Relaxed structures from a DFT study of a free-standing 1.32 nm diameter [110] nanowire of CoSi2 (Fm-3m); 41 atoms per repeat

They can include metastable forms, forms that only their symmetry keeps from distorting, and reference structures, such as a clean host or a free molecule. Many lattices were held, and may come from another functional.

A wire (14 Co and 27 Si atoms), relaxed in PBEsol:
41
Lattice="3.757 0 0 0 23.9 0 0 -11.95 20.698" pbc="T F F"
Si 1.878 7.678 4.897
Si 0 4.436 4.98
Co 1.878 5.506 5.52
Co 0 8.826 5.527
Co 0 2.283 5.592
Si 1.878 3.312 6.236
Si 0 6.665 6.218
Si 1.878 9.835 6.355
Si 0 2.363 7.795
Si 1.878 5.591 7.79
Si 0 8.84 7.807
Co 0 0.26 8.454
Co 0 6.643 8.523
Co 1.878 3.435 8.553
Co 1.878 9.907 8.592
Si 1.878 1.209 9.211
Si 0 4.482 9.294
Si 1.878 7.735 9.295
Si 0 10.903 9.339
Si 0 0.401 10.688
Si 1.878 3.434 10.841
Si 0 6.666 10.837
Si 1.878 9.905 10.86
Co 1.878 1.267 11.518
Co 0 4.477 11.588
Co 1.878 7.748 11.602
Co 0 11.009 11.624
Si 0 2.311 12.378
Si 1.878 5.568 12.36
Si 0 8.81 12.353
Si 1.878 11.91 12.417
Si 1.878 1.403 13.773
Si 0 10.921 13.846
Si 0 4.534 13.898
Si 1.878 7.768 13.884
Co 0 2.38 14.646
Co 1.878 5.631 14.642
Co 0 8.857 14.67
Si 1.878 3.498 15.32
Si 0 6.667 15.332
Si 1.878 9.904 15.255

A wire (14 Co and 27 Si atoms, net moment 0.1 μB), relaxed in r2SCAN:
41
Lattice="3.757 0 0 0 23.9 0 0 -11.95 20.698" pbc="T F F"
Si 1.878 7.648 4.905
Si 0 4.421 4.998
Co 0 8.805 5.517
Co 0 2.255 5.58
Co 1.878 5.484 5.551
Si 1.878 3.277 6.228
Si 0 6.649 6.232
Si 1.878 9.813 6.352
Si 0 2.359 7.79
Si 1.878 5.602 7.818
Si 0 8.849 7.801
Co 0 0.243 8.432
Co 0 6.662 8.54
Co 1.878 3.435 8.551
Co 1.878 9.916 8.588
Si 1.878 1.193 9.18
Si 0 4.493 9.302
Si 1.878 7.749 9.305
Si 0 10.901 9.341
Si 0 0.413 10.667
Si 1.878 3.463 10.84
Si 0 6.677 10.847
Si 1.878 9.923 10.862
Co 1.878 1.287 11.487
Co 0 4.496 11.601
Co 1.878 7.763 11.613
Co 0 11.02 11.634
Si 0 2.316 12.359
Si 1.878 5.582 12.37
Si 0 8.818 12.358
Si 1.878 11.928 12.41
Si 1.878 1.399 13.743
Si 0 10.912 13.839
Si 0 4.53 13.909
Si 1.878 7.775 13.9
Co 0 2.362 14.631
Co 1.879 5.629 14.651
Co 0 8.868 14.675
Si 1.879 3.486 15.302
Si 0 6.667 15.329
Si 1.878 9.906 15.271
